Relaxed surfaces of Sc3InN2 (P63/mmc)

Miller indices refer to the conventional cell with roughly a = 3.2 Å, c = 20.1 Å. A slab's termination, or an adsorbate's site, needn't be the most stable one. Unless it was free, the lattice is the bulk crystal's, which may come from another functional.

A (0001) slab (2 In, 4 N and 6 Sc atoms), relaxed in r2SCAN with the first 5 atoms held:
12
Lattice="3.2361 0 0 -1.6181 2.8026 0 0 0 32.4022" pbc="T T F"
Sc 1.618 0.934 12.401
In 0 0 14.934
Sc 1.618 0.934 17.468
N 0 1.868 18.606
Sc 0 0 19.943
Sc 0 1.868 7.442
N 1.618 0.934 8.612
Sc 0 0 9.923
N 0 1.868 11.282
N 1.618 0.934 21.271
Sc 0 1.868 22.421
In 0 0 24.976

A (10-10) slab (8 In, 16 N and 24 Sc atoms), relaxed in r2SCAN:
48
Lattice="3.2361 0 0 0 20.0358 0 0 0 28.9129" pbc="T T F"
In 0 5.009 7.466
Sc 1.618 2.528 8.51
Sc 1.618 7.49 8.51
N 0 1.476 9.427
N 0 8.542 9.427
In 1.618 5.009 10.252
Sc 1.618 0.165 10.415
Sc 1.618 9.853 10.415
N 0 11.183 11.202
N 0 18.871 11.202
Sc 0 2.615 11.301
Sc 0 7.403 11.301
Sc 1.618 12.376 11.985
Sc 1.618 17.677 11.985
N 1.618 1.415 12.192
N 1.618 8.603 12.192
In 0 15.027 12.746
Sc 0 0.062 13.093
Sc 0 9.956 13.093
In 0 5.009 13.326
N 1.618 11.353 13.921
N 1.618 18.7 13.921
Sc 1.618 2.507 14.128
Sc 1.618 7.511 14.128
Sc 0 12.525 14.785
Sc 0 17.529 14.785
N 0 1.336 14.992
N 0 8.682 14.992
In 1.618 15.027 15.587
Sc 1.618 10.08 15.82
Sc 1.618 19.974 15.82
In 1.618 5.009 16.167
N 0 11.433 16.721
N 0 18.621 16.721
Sc 0 2.358 16.928
Sc 0 7.66 16.928
Sc 1.618 12.633 17.612
Sc 1.618 17.421 17.612
N 1.618 1.165 17.711
N 1.618 8.853 17.711
Sc 0 10.183 18.498
Sc 0 19.871 18.498
In 0 15.027 18.661
N 1.618 11.493 19.485
N 1.618 18.56 19.485
Sc 0 12.546 20.403
Sc 0 17.508 20.403
In 1.618 15.027 21.447

A (10-12) slab (8 In, 16 N and 24 Sc atoms), relaxed in r2SCAN:
48
Lattice="3.2361 0 0 0 20.805 0 0 0 27.9293" pbc="T T F"
Sc 1.618 6.884 7.639
In 1.618 3.957 8.432
N 0 7.656 8.674
Sc 0 1.391 8.948
N 1.618 0.129 9.532
Sc 1.618 8.665 10.025
Sc 0 19.395 10.117
Sc 0 6.061 10.229
N 1.618 17.91 10.52
Sc 0 16.548 10.957
N 0 9.694 11.119
In 1.618 13.801 11.085
In 0 3.298 11.346
N 1.618 6.984 11.402
Sc 1.618 0.703 11.639
Sc 1.618 10.723 12.121
N 0 20.125 12.163
Sc 0 8.068 12.629
Sc 1.618 18.581 12.67
Sc 1.618 5.422 12.995
N 0 17.022 13.1
Sc 1.618 15.661 13.616
In 0 12.955 13.701
N 1.618 9.196 13.805
N 0 6.324 14.124
In 1.618 2.564 14.229
Sc 0 20.664 14.313
N 1.618 19.303 14.829
Sc 0 10.098 14.934
Sc 1.618 7.451 15.3
Sc 0 17.743 15.26
Sc 0 4.797 15.808
N 1.618 16.2 15.766
Sc 0 14.817 16.291
N 0 8.536 16.528
In 1.618 12.222 16.584
In 0 1.719 16.845
N 1.618 5.825 16.811
Sc 1.618 19.777 16.972
N 0 18.415 17.409
Sc 1.618 9.459 17.7
Sc 1.618 16.93 17.812
Sc 0 6.855 17.904
N 0 15.391 18.397
Sc 1.618 14.129 18.982
N 1.618 7.864 19.255
In 0 11.563 19.497
Sc 0 8.636 20.291

A (10-11) slab (8 In, 16 N and 24 Sc atoms), relaxed in r2SCAN with the first 24 atoms held:
48
Lattice="3.2361 0 0 1.6181 20.2308 0 0 0 28.8894" pbc="T T F"
N 3.236 10.728 12.03
Sc 1.618 19.454 12.307
N 1.618 7.95 12.585
In 3.236 4.184 13.001
N 3.236 18.001 13.047
Sc 1.618 11.726 13.113
Sc 1.618 1.546 13.575
Sc 3.236 9.145 13.695
Sc 1.618 16.744 13.815
N 3.236 0.289 14.343
Sc 1.618 6.564 14.277
In 3.236 14.105 14.389
N 1.618 10.34 14.805
Sc 3.236 19.066 15.083
N 3.236 7.562 15.36
In 1.618 3.796 15.777
N 1.618 17.612 15.823
Sc 3.236 11.337 15.888
Sc 3.236 1.157 16.351
Sc 1.618 8.757 16.471
Sc 3.236 16.356 16.59
Sc 3.236 6.176 17.053
N 3.236 20.132 17.118
In 1.618 13.717 17.164
In 3.236 5.003 7.43
Sc 1.618 2.335 8.09
N 3.236 1.139 8.835
Sc 1.618 7.39 8.8
Sc 3.236 19.908 9.657
N 3.236 8.324 9.847
In 1.618 4.612 10.15
N 1.618 18.488 10.311
Sc 3.236 2.009 10.821
Sc 1.618 9.54 11.041
Sc 3.236 17.208 10.987
Sc 3.236 6.927 11.499
N 1.618 0.696 11.556
In 1.618 14.558 11.615
N 3.236 9.945 17.582
Sc 1.618 18.705 17.741
N 1.618 7.221 18.079
Sc 1.618 11.015 18.639
N 3.236 17.21 18.572
Sc 3.236 8.394 19.084
Sc 1.618 16.009 19.296
In 3.236 13.413 20.096
N 1.618 9.564 20.332
Sc 3.236 10.476 21.25
